Relaxed structures: amorphous Al0.5Sr0.5O0.91N0.23 on GaN

The learned potential PET-MAD made the insulator by melting and quenching. DFT then relaxed each cell, the stacks only partly.

A periodic stack with two interfaces, and hydrogen caps where the channel is cut (Al28Ga120H18N134O58Sr28), relaxed in r2SCAN:
386
Lattice="9.5674 5.5237 0 -9.5674 5.5237 0 0 0 50.3261" pbc="T T T"
Ga 1.53 2.789 0.019
Ga 3.176 5.437 0.028
Ga -1.555 2.716 0.084
Ga -0.152 5.627 0.133
Ga -1.568 8.045 0.122
Ga 4.762 8.281 0.062
N -4.787 4.671 0.398
N -1.515 10.037 0.434
N 0.004 1.763 0.646
N 3.141 1.858 0.602
N 4.819 4.574 0.557
N 1.514 4.653 0.646
N 3.216 7.297 0.625
N 6.378 7.323 0.601
N -1.619 4.518 0.736
N -3.282 7.399 0.736
N 0.096 7.393 0.776
N 1.653 9.984 0.784
Ga -4.792 4.631 2.511
Ga 4.795 4.591 2.54
Ga -6.375 7.365 2.55
Ga -1.575 10.117 2.523
Ga 0.007 1.828 2.594
Ga -1.602 4.592 2.648
Ga 1.584 4.611 2.599
Ga -3.215 7.373 2.631
Ga 3.177 7.358 2.582
Ga 6.377 7.355 2.583
Ga 1.603 10.106 2.641
Ga 0.024 7.378 2.666
N 0 0 3.237
N -4.784 2.762 3.237
N -1.595 2.762 3.237
N 1.595 2.762 3.237
N 4.784 2.762 3.237
N -6.378 5.524 3.237
N -3.189 5.524 3.237
N 0 5.524 3.237
N 3.189 5.524 3.237
N 6.378 5.524 3.237
N -1.595 8.286 3.237
N 1.595 8.286 3.237
Ga 0 0 5.194
Ga -4.784 2.762 5.194
Ga -1.595 2.762 5.194
Ga 1.595 2.762 5.194
Ga 4.784 2.762 5.194
Ga -6.378 5.524 5.194
Ga -3.189 5.524 5.194
Ga 0 5.524 5.194
Ga 3.189 5.524 5.194
Ga 6.378 5.524 5.194
Ga -1.595 8.286 5.194
Ga 1.595 8.286 5.194
N -3.189 1.841 5.835
N 0 1.841 5.835
N 3.189 1.841 5.835
N -7.973 4.603 5.835
N -4.784 4.603 5.835
N -1.595 4.603 5.835
N 1.595 4.603 5.835
N 4.784 4.603 5.835
N 7.973 4.603 5.835
N -3.189 7.365 5.835
N 0 7.365 5.835
N 3.189 7.365 5.835
Ga -3.189 1.841 7.791
Ga 0 1.841 7.791
Ga 3.189 1.841 7.791
Ga -7.973 4.603 7.791
Ga -4.784 4.603 7.791
Ga -1.595 4.603 7.791
Ga 1.595 4.603 7.791
Ga 4.784 4.603 7.791
Ga 7.973 4.603 7.791
Ga -3.189 7.365 7.791
Ga 0 7.365 7.791
Ga 3.189 7.365 7.791
N 0 0 8.432
N -4.784 2.762 8.432
N -1.595 2.762 8.432
N 1.595 2.762 8.432
N 4.784 2.762 8.432
N -6.378 5.524 8.432
N -3.189 5.524 8.432
N 0 5.524 8.432
N 3.189 5.524 8.432
N 6.378 5.524 8.432
N -1.595 8.286 8.432
N 1.595 8.286 8.432
Ga 0 0 10.389
Ga -4.784 2.762 10.389
Ga -1.595 2.762 10.389
Ga 1.595 2.762 10.389
Ga 4.784 2.762 10.389
Ga -6.378 5.524 10.389
Ga -3.189 5.524 10.389
Ga 0 5.524 10.389
Ga 3.189 5.524 10.389
Ga 6.378 5.524 10.389
Ga -1.595 8.286 10.389
Ga 1.595 8.286 10.389
N -3.189 1.841 11.029
N 0 1.841 11.029
N 3.189 1.841 11.029
N -7.973 4.603 11.029
N -4.784 4.603 11.029
N -1.595 4.603 11.029
N 1.595 4.603 11.029
N 4.784 4.603 11.029
N 7.973 4.603 11.029
N -3.189 7.365 11.029
N 0 7.365 11.029
N 3.189 7.365 11.029
H -3.189 1.841 12.049
H 0 1.841 12.049
H 3.189 1.841 12.049
H -7.973 4.603 12.049
H -1.595 4.603 12.049
H 4.784 4.603 12.049
H -3.189 7.365 12.049
H 0 7.365 12.049
H 3.189 7.365 12.049
H -3.189 1.841 16.009
H 0 1.841 16.009
H 3.189 1.841 16.009
H -7.973 4.603 16.009
H -1.595 4.603 16.009
H 4.784 4.603 16.009
H -3.189 7.365 16.009
H 0 7.365 16.009
H 3.189 7.365 16.009
N -3.189 1.841 17.029
N 0 1.841 17.029
N 3.189 1.841 17.029
N -7.973 4.603 17.029
N -4.784 4.603 17.029
N -1.595 4.603 17.029
N 1.595 4.603 17.029
N 4.784 4.603 17.029
N 7.973 4.603 17.029
N -3.189 7.365 17.029
N 0 7.365 17.029
N 3.189 7.365 17.029
Ga 0 0 17.669
Ga -4.784 2.762 17.669
Ga -1.595 2.762 17.669
Ga 1.595 2.762 17.669
Ga 4.784 2.762 17.669
Ga -6.378 5.524 17.669
Ga -3.189 5.524 17.669
Ga 0 5.524 17.669
Ga 3.189 5.524 17.669
Ga 6.378 5.524 17.669
Ga -1.595 8.286 17.669
Ga 1.595 8.286 17.669
N 0 0 19.626
N -4.784 2.762 19.626
N -1.595 2.762 19.626
N 1.595 2.762 19.626
N 4.784 2.762 19.626
N -6.378 5.524 19.626
N -3.189 5.524 19.626
N 0 5.524 19.626
N 3.189 5.524 19.626
N 6.378 5.524 19.626
N -1.595 8.286 19.626
N 1.595 8.286 19.626
Ga -3.189 1.841 20.266
Ga 0 1.841 20.266
Ga 3.189 1.841 20.266
Ga -7.973 4.603 20.266
Ga -4.784 4.603 20.266
Ga -1.595 4.603 20.266
Ga 1.595 4.603 20.266
Ga 4.784 4.603 20.266
Ga 7.973 4.603 20.266
Ga -3.189 7.365 20.266
Ga 0 7.365 20.266
Ga 3.189 7.365 20.266
N -3.189 1.841 22.223
N 0 1.841 22.223
N 3.189 1.841 22.223
N -7.973 4.603 22.223
N -4.784 4.603 22.223
N -1.595 4.603 22.223
N 1.595 4.603 22.223
N 4.784 4.603 22.223
N 7.973 4.603 22.223
N -3.189 7.365 22.223
N 0 7.365 22.223
N 3.189 7.365 22.223
Ga 0 0 22.863
Ga -4.784 2.762 22.863
Ga -1.595 2.762 22.863
Ga 1.595 2.762 22.863
Ga 4.784 2.762 22.863
Ga -6.378 5.524 22.863
Ga -3.189 5.524 22.863
Ga 0 5.524 22.863
Ga 3.189 5.524 22.863
Ga 6.378 5.524 22.863
Ga -1.595 8.286 22.863
Ga 1.595 8.286 22.863
N 0 0 24.82
N -4.784 2.762 24.82
N -1.595 2.762 24.82
N 1.595 2.762 24.82
N 4.784 2.762 24.82
N -6.378 5.524 24.82
N -3.189 5.524 24.82
N 0 5.524 24.82
N 3.189 5.524 24.82
N 6.378 5.524 24.82
N -1.595 8.286 24.82
N 1.595 8.286 24.82
Ga -1.597 4.599 25.447
Ga 1.596 4.597 25.438
Ga 7.962 4.619 25.44
Ga -3.198 7.367 25.441
Ga 0.005 7.366 25.435
Ga 3.188 1.849 25.491
Ga -3.194 1.853 25.515
Ga -0.008 1.858 25.457
Ga -7.963 4.606 25.451
Ga -4.793 4.593 25.523
Ga 4.799 4.604 25.483
Ga 3.2 7.372 25.497
N -0.026 1.881 27.396
N -7.96 4.632 27.39
N -1.596 4.618 27.358
N 1.599 4.598 27.367
N 7.955 4.664 27.393
N -3.201 7.409 27.364
N -0.004 7.397 27.377
N -3.197 1.881 27.481
N 3.177 1.898 27.458
N -4.809 4.606 27.516
N 4.835 4.634 27.455
N 3.197 7.372 27.459
Ga 0.009 0.037 27.915
Ga -1.593 8.329 27.895
Ga -3.167 5.545 27.998
Ga -0.004 5.545 27.972
Ga 3.19 5.484 27.975
Ga 1.575 8.325 28.019
Ga -1.615 2.815 28.133
Ga 1.553 2.798 28.056
Ga 4.786 2.795 28.105
Ga -6.393 5.574 28.136
Ga 6.395 5.593 28.147
Ga -4.764 2.764 28.297
O -0.003 0.003 29.804
O 0.132 5.41 29.76
O 3.154 5.473 29.835
O -2.998 5.873 29.765
O -1.655 8.551 29.788
O 1.153 2.695 29.945
O -1.602 3.05 29.948
O -6.759 5.833 29.926
O 1.639 8.197 29.862
O -4.542 8.295 29.936
O 6.771 5.707 30.071
N 4.663 7.974 30.196
Al 2.996 7.189 30.292
Al -3.042 7.502 30.346
Al 1.289 1.003 30.524
Al -1.376 10.211 30.53
Al -0.158 3.868 30.551
Al 5.831 6.886 31.203
Sr -0.139 7.018 31.494
Al 3.296 5.097 31.59
Sr -2.996 4.586 31.825
Sr -6.802 4.073 31.859
O 2.446 6.711 31.956
Sr -5.654 7.231 31.977
O -2.817 7.291 32.036
O 4.897 5.643 32.102
O -0.463 4.485 32.159
O -8.049 6.309 32.218
O -1.098 9.854 32.186
O 2.775 3.743 32.437
O -3.089 2.218 32.689
O -5.059 5.092 32.885
Sr 6.258 3.862 33.039
Sr 0.319 10.757 33.878
Sr 0.934 3.843 33.952
Sr 3.516 6.958 34.163
O 2.166 9.157 34.345
Al -2.715 2.306 34.398
O -4.817 7.947 34.535
O -1.375 1.178 34.892
Sr -5.846 5.459 35.064
O 2.9 4.895 35.225
O -2.587 3.756 35.417
O 5.7 6.787 35.373
O -2.56 9.459 35.433
Al 3.424 3.229 35.507
Al 7.02 5.675 35.787
N 2.002 2.144 35.905
Al -3.686 8.073 35.904
O -0.169 4.906 36.283
Al -1.893 5.064 36.545
N -2.728 6.77 36.743
Sr -0.249 2.395 36.876
O 4.613 3.276 36.937
Sr -1.037 8.551 37.311
Sr -4.226 2.938 37.449
Sr 1.94 5.296 37.367
O 7.555 5.666 37.418
O -5.168 5.237 37.476
Al -3.678 5.944 38.209
O 3.816 6.762 38.205
Sr -6.557 7.172 38.208
N -2.434 4.506 38.329
Sr 5.227 4.83 38.687
O 0.391 1.026 38.962
Al 8.322 5.777 39.016
O 3.007 3.877 39.383
O -2.119 1.744 39.554
N -1.05 9.56 39.559
Al -1.706 3.572 39.739
O -4.282 6.839 39.655
Al 3.324 7.123 39.857
O 1.649 6.357 39.978
Sr 1.463 10.13 40.036
N 0.159 3.7 40.1
Al 1.712 4.61 40.341
Al 0.544 1.94 40.559
N 3.41 8.751 40.615
O 4.424 5.975 40.832
O 2.172 1.326 40.97
Sr -0.409 7.623 41.139
Sr 4.019 2.707 41.238
O -2.427 3.8 41.351
Sr -4.484 4.914 41.363
Sr 6.703 6.952 41.877
O -0.339 1.577 42.075
O 2.312 4.494 42.103
Al 3.509 5.84 42.317
Al 2.749 8.817 42.36
O 0.961 9.23 42.376
Sr -0.431 4.032 42.613
O -6.166 4.768 43.108
O -0.895 6.47 43.206
N 2.839 7.24 43.277
Sr -8.193 5.898 43.418
O 4.67 5.43 43.643
O -3.771 2.546 43.976
Al 4.341 7.111 44.365
Al -1.76 6.033 44.64
O -3.461 5.499 44.718
Sr 0.782 8.117 44.731
Sr 2.589 4.779 44.831
Al -3.021 3.78 44.947
O -1.28 4.235 44.985
O -1.254 7.033 45.963
O 0.861 10.208 46.041
N 2.522 2.805 46.053
N 3.631 7.155 46.079
Sr -5.255 6.6 46.159
O -3.377 3.098 46.565
Al -5.135 3.108 46.855
O -6.012 4.552 46.995
Sr 0.498 1.537 47.084
Sr -0.749 4.91 47.426
Sr -2.399 8.586 47.523
Al 1.826 9.811 47.514
Al 3.029 3.406 47.758
Al 3.017 6.865 47.787
Al -3.053 1.921 47.98
N -4.882 8.168 48.236
O 6.729 5.735 48.309
N 1.785 8.099 48.326
O 3.092 5.242 48.399
O -1.621 2.775 48.517
O 4.773 7.812 48.482
O 1.415 3.195 48.555
N -8.036 5.633 48.764
N -1.597 6.487 49.089
Ga -4.811 8.224 50.131
Ga -9.344 5.447 50.246
Ga 6.43 5.473 50.201
Ga -6.6 5.564 50.19
Ga 1.632 8.241 50.24
Ga -3.038 5.64 50.281

A periodic stack with two interfaces, and hydrogen caps where the channel is cut (Al28Ga120H18N134O58Sr28), relaxed in r2SCAN:
386
Lattice="9.5674 5.5237 0 -9.5674 5.5237 0 0 0 49.7198" pbc="T T T"
Ga 4.694 2.78 0.016
Ga -3.233 5.549 0.022
Ga -4.717 2.806 0.083
Ga 1.4 2.859 0.061
Ga 6.38 5.531 0.058
Ga 3.202 5.558 0.098
N -0.031 7.27 0.435
N -3.093 1.864 0.625
N 3.062 1.857 0.556
N -4.853 4.658 0.608
N 1.552 10.057 0.612
N -0.02 1.722 0.727
N -1.679 4.622 0.694
N 4.779 4.617 0.66
N 1.638 4.66 0.732
N -3.25 7.386 0.653
N 3.214 7.408 0.657
N -1.657 10.064 0.672
Ga -0.005 7.347 2.523
Ga -3.163 1.846 2.585
Ga -0.007 1.821 2.629
Ga 3.166 1.839 2.554
Ga -4.796 4.619 2.577
Ga -1.608 4.605 2.613
Ga 1.6 4.612 2.644
Ga 4.786 4.602 2.608
Ga -3.193 7.37 2.59
Ga 3.187 7.377 2.604
Ga -1.599 10.12 2.601
Ga 1.59 10.12 2.564
N 0 0 3.237
N -4.784 2.762 3.237
N -1.595 2.762 3.237
N 1.595 2.762 3.237
N 4.784 2.762 3.237
N -6.378 5.524 3.237
N -3.189 5.524 3.237
N 0 5.524 3.237
N 3.189 5.524 3.237
N 6.378 5.524 3.237
N -1.595 8.286 3.237
N 1.595 8.286 3.237
Ga 0 0 5.194
Ga -4.784 2.762 5.194
Ga -1.595 2.762 5.194
Ga 1.595 2.762 5.194
Ga 4.784 2.762 5.194
Ga -6.378 5.524 5.194
Ga -3.189 5.524 5.194
Ga 0 5.524 5.194
Ga 3.189 5.524 5.194
Ga 6.378 5.524 5.194
Ga -1.595 8.286 5.194
Ga 1.595 8.286 5.194
N -3.189 1.841 5.835
N 0 1.841 5.835
N 3.189 1.841 5.835
N -7.973 4.603 5.835
N -4.784 4.603 5.835
N -1.595 4.603 5.835
N 1.595 4.603 5.835
N 4.784 4.603 5.835
N 7.973 4.603 5.835
N -3.189 7.365 5.835
N 0 7.365 5.835
N 3.189 7.365 5.835
Ga -3.189 1.841 7.791
Ga 0 1.841 7.791
Ga 3.189 1.841 7.791
Ga -7.973 4.603 7.791
Ga -4.784 4.603 7.791
Ga -1.595 4.603 7.791
Ga 1.595 4.603 7.791
Ga 4.784 4.603 7.791
Ga 7.973 4.603 7.791
Ga -3.189 7.365 7.791
Ga 0 7.365 7.791
Ga 3.189 7.365 7.791
N 0 0 8.432
N -4.784 2.762 8.432
N -1.595 2.762 8.432
N 1.595 2.762 8.432
N 4.784 2.762 8.432
N -6.378 5.524 8.432
N -3.189 5.524 8.432
N 0 5.524 8.432
N 3.189 5.524 8.432
N 6.378 5.524 8.432
N -1.595 8.286 8.432
N 1.595 8.286 8.432
Ga 0 0 10.389
Ga -4.784 2.762 10.389
Ga -1.595 2.762 10.389
Ga 1.595 2.762 10.389
Ga 4.784 2.762 10.389
Ga -6.378 5.524 10.389
Ga -3.189 5.524 10.389
Ga 0 5.524 10.389
Ga 3.189 5.524 10.389
Ga 6.378 5.524 10.389
Ga -1.595 8.286 10.389
Ga 1.595 8.286 10.389
N -3.189 1.841 11.029
N 0 1.841 11.029
N 3.189 1.841 11.029
N -7.973 4.603 11.029
N -4.784 4.603 11.029
N -1.595 4.603 11.029
N 1.595 4.603 11.029
N 4.784 4.603 11.029
N 7.973 4.603 11.029
N -3.189 7.365 11.029
N 0 7.365 11.029
N 3.189 7.365 11.029
H -3.189 1.841 12.049
H 0 1.841 12.049
H 3.189 1.841 12.049
H -7.973 4.603 12.049
H -1.595 4.603 12.049
H 4.784 4.603 12.049
H -3.189 7.365 12.049
H 0 7.365 12.049
H 3.189 7.365 12.049
H -3.189 1.841 16.009
H 0 1.841 16.009
H 3.189 1.841 16.009
H -7.973 4.603 16.009
H -1.595 4.603 16.009
H 4.784 4.603 16.009
H -3.189 7.365 16.009
H 0 7.365 16.009
H 3.189 7.365 16.009
N -3.189 1.841 17.029
N 0 1.841 17.029
N 3.189 1.841 17.029
N -7.973 4.603 17.029
N -4.784 4.603 17.029
N -1.595 4.603 17.029
N 1.595 4.603 17.029
N 4.784 4.603 17.029
N 7.973 4.603 17.029
N -3.189 7.365 17.029
N 0 7.365 17.029
N 3.189 7.365 17.029
Ga 0 0 17.669
Ga -4.784 2.762 17.669
Ga -1.595 2.762 17.669
Ga 1.595 2.762 17.669
Ga 4.784 2.762 17.669
Ga -6.378 5.524 17.669
Ga -3.189 5.524 17.669
Ga 0 5.524 17.669
Ga 3.189 5.524 17.669
Ga 6.378 5.524 17.669
Ga -1.595 8.286 17.669
Ga 1.595 8.286 17.669
N 0 0 19.626
N -4.784 2.762 19.626
N -1.595 2.762 19.626
N 1.595 2.762 19.626
N 4.784 2.762 19.626
N -6.378 5.524 19.626
N -3.189 5.524 19.626
N 0 5.524 19.626
N 3.189 5.524 19.626
N 6.378 5.524 19.626
N -1.595 8.286 19.626
N 1.595 8.286 19.626
Ga -3.189 1.841 20.266
Ga 0 1.841 20.266
Ga 3.189 1.841 20.266
Ga -7.973 4.603 20.266
Ga -4.784 4.603 20.266
Ga -1.595 4.603 20.266
Ga 1.595 4.603 20.266
Ga 4.784 4.603 20.266
Ga 7.973 4.603 20.266
Ga -3.189 7.365 20.266
Ga 0 7.365 20.266
Ga 3.189 7.365 20.266
N -3.189 1.841 22.223
N 0 1.841 22.223
N 3.189 1.841 22.223
N -7.973 4.603 22.223
N -4.784 4.603 22.223
N -1.595 4.603 22.223
N 1.595 4.603 22.223
N 4.784 4.603 22.223
N 7.973 4.603 22.223
N -3.189 7.365 22.223
N 0 7.365 22.223
N 3.189 7.365 22.223
Ga 0 0 22.863
Ga -4.784 2.762 22.863
Ga -1.595 2.762 22.863
Ga 1.595 2.762 22.863
Ga 4.784 2.762 22.863
Ga -6.378 5.524 22.863
Ga -3.189 5.524 22.863
Ga 0 5.524 22.863
Ga 3.189 5.524 22.863
Ga 6.378 5.524 22.863
Ga -1.595 8.286 22.863
Ga 1.595 8.286 22.863
N 0 0 24.82
N -4.784 2.762 24.82
N -1.595 2.762 24.82
N 1.595 2.762 24.82
N 4.784 2.762 24.82
N -6.378 5.524 24.82
N -3.189 5.524 24.82
N 0 5.524 24.82
N 3.189 5.524 24.82
N 6.378 5.524 24.82
N -1.595 8.286 24.82
N 1.595 8.286 24.82
Ga 1.566 4.587 25.436
Ga 4.808 4.589 25.418
Ga 3.188 7.403 25.424
Ga -3.187 1.844 25.468
Ga -0.002 1.836 25.504
Ga -7.979 4.614 25.49
Ga -4.779 4.61 25.465
Ga -1.596 4.602 25.476
Ga -6.373 7.36 25.466
Ga -3.17 7.372 25.472
Ga -0.017 7.371 25.484
Ga -1.574 10.121 25.537
N -7.967 4.616 27.429
N -4.75 4.606 27.396
N -1.572 4.606 27.412
N 1.593 4.599 27.433
N 4.785 4.604 27.387
N -6.349 7.352 27.395
N -3.141 7.405 27.379
N -0.026 7.376 27.403
N 3.19 7.409 27.406
N 6.375 7.365 27.393
N 0.025 1.867 27.462
N -1.547 10.153 27.525
Ga 3.192 5.555 27.647
Ga -3.159 5.557 28.031
Ga -4.751 8.255 28.022
Ga 1.55 8.301 28.041
Ga 1.654 2.746 28.081
Ga -4.762 2.795 28.059
Ga -1.599 2.776 28.068
Ga -6.328 5.5 28.056
Ga 6.383 5.522 28.053
Ga -0.019 5.556 28.079
Ga 0.064 0.043 28.216
Ga -1.587 8.299 28.258
O -3.182 5.777 29.814
O 1.419 8.109 29.844
O -4.539 8.355 29.817
O -1.847 2.736 29.888
O 1.893 2.664 29.93
O -6.407 5.442 29.878
O 0.092 5.636 29.91
O 6.174 5.674 29.875
O 4.846 8.247 29.91
O 0.36 0.282 30.068
N -1.565 8.173 30.183
Al 6.285 7.338 30.441
Al -7.62 6.506 30.548
Al -3.245 7.386 30.547
Al 0.029 7.293 30.573
Sr 3.924 4.409 31.193
Sr 0.147 3.723 31.31
Sr 2.948 8.959 31.382
Sr 7.994 5.105 31.543
Sr -3.364 4.397 31.687
N -3.134 1.832 32.21
O -7.17 6.525 32.264
N -3.804 7.069 32.291
O 0.467 7.192 32.309
O 2.028 4.712 32.732
Al -5.493 6.435 32.932
O -1.439 3.963 33.139
O -5.276 4.678 33.312
Al 1.747 6.387 33.291
N 5.397 4.739 33.44
Al 5.223 6.612 33.352
N 3.416 7.257 33.41
O -0.972 0.766 33.623
Al -3.899 8.44 33.566
Al -2.004 2.349 33.752
Sr -1.339 6.328 33.787
O -5.519 7.751 34.175
Sr 1.105 1.626 34.431
Al -5.39 3.196 34.418
N -3.723 2.312 34.804
O -2.673 8.114 34.802
Sr 3.321 4.565 34.902
O 0.955 6.17 34.917
Sr 7.303 5.043 35.359
O -1.099 2.521 35.602
O -6.411 3.732 35.732
Sr -4.45 7.124 36.318
Sr 0.966 8.228 36.278
Al -2.724 2.515 36.386
N -7.176 6.596 36.513
Al -6.598 4.936 36.998
Sr -0.21 4.545 37.123
O 3.899 3.541 37.185
O -2.609 4.04 37.332
O 6.602 6.628 37.438
O -1.406 9.336 37.351
Al 2.46 2.545 37.536
O -5.052 5.262 37.913
O 0.06 6.901 38.076
O 1.811 9.736 38.108
O -2.817 6.861 38.335
Sr -0.189 0.535 38.401
Al -1.352 7.903 38.367
Al -3.369 5.117 38.468
N 1.106 2.998 38.593
Sr 5.875 4.646 38.58
Sr 1.322 8.08 39.913
Sr -6.347 5.373 39.962
Sr 5.734 7.581 39.982
O -1.25 8.543 40.07
O -3.172 4.685 40.154
O 7.584 5.862 40.197
O 3.591 8.653 40.361
O 4.566 5.286 40.571
O 0.654 10.487 40.6
Sr 1.925 3.521 40.74
Sr -3.031 7.081 40.927
Al -1.201 10.103 41.079
O 4.279 2.561 41.242
Al 4.969 4.132 41.794
O 6.752 3.922 42.136
Al 3.528 8.601 42.111
Al -8.444 5.351 42.242
O 1.438 1.56 42.443
O 2.195 7.496 42.488
O -4.368 2.722 42.587
Sr -2.368 4.077 42.561
O -6.79 4.706 42.556
O 0.371 4.119 42.842
O -3.674 6.105 42.948
N -0.419 10.202 43.012
Sr -5.835 6.986 43.365
O 4.464 4.431 43.456
Sr 2.298 5.435 43.648
Al 0.747 2.626 43.711
Al -1.927 9.263 43.687
Sr 5.862 6.488 43.998
O -1.534 7.572 43.998
Sr 0.834 8.25 44.257
Al -2.847 6.479 44.419
Al 9.076 5.619 44.71
N -0.503 1.909 44.829
O 2.162 3.003 44.847
O -2.542 4.87 45.026
N 7.494 4.713 45.268
O 1.07 10.378 45.497
O -3.961 7.254 45.58
O 1.209 6.219 45.741
N 4.103 6.857 45.719
Sr 4.245 3.928 45.85
Sr -0.504 4.491 46.006
Sr -4.612 4.398 46.35
Sr 1.174 1.759 46.739
Al 2.5 6.824 46.715
Al 7.712 4.618 47.091
Al 1.317 9.949 47.207
Al 4.955 6.645 47.314
Al -3.486 7.372 47.289
O 1.789 8.255 47.678
O -6.811 5.379 47.752
O 6.291 5.558 47.842
O -2.12 8.446 47.787
N -0.235 10.702 47.843
O -3.218 5.75 47.9
O -4.912 8.194 47.908
O -4.407 2.705 48.003
O 3.38 5.807 47.97
N 0.048 3.614 48.418
Ga -0.021 5.283 49.645
Ga -6.482 5.521 49.612
Ga -1.424 2.827 49.689
Ga 1.608 8.229 49.655
Ga -1.664 8.265 49.661
Ga -0.08 10.966 49.694
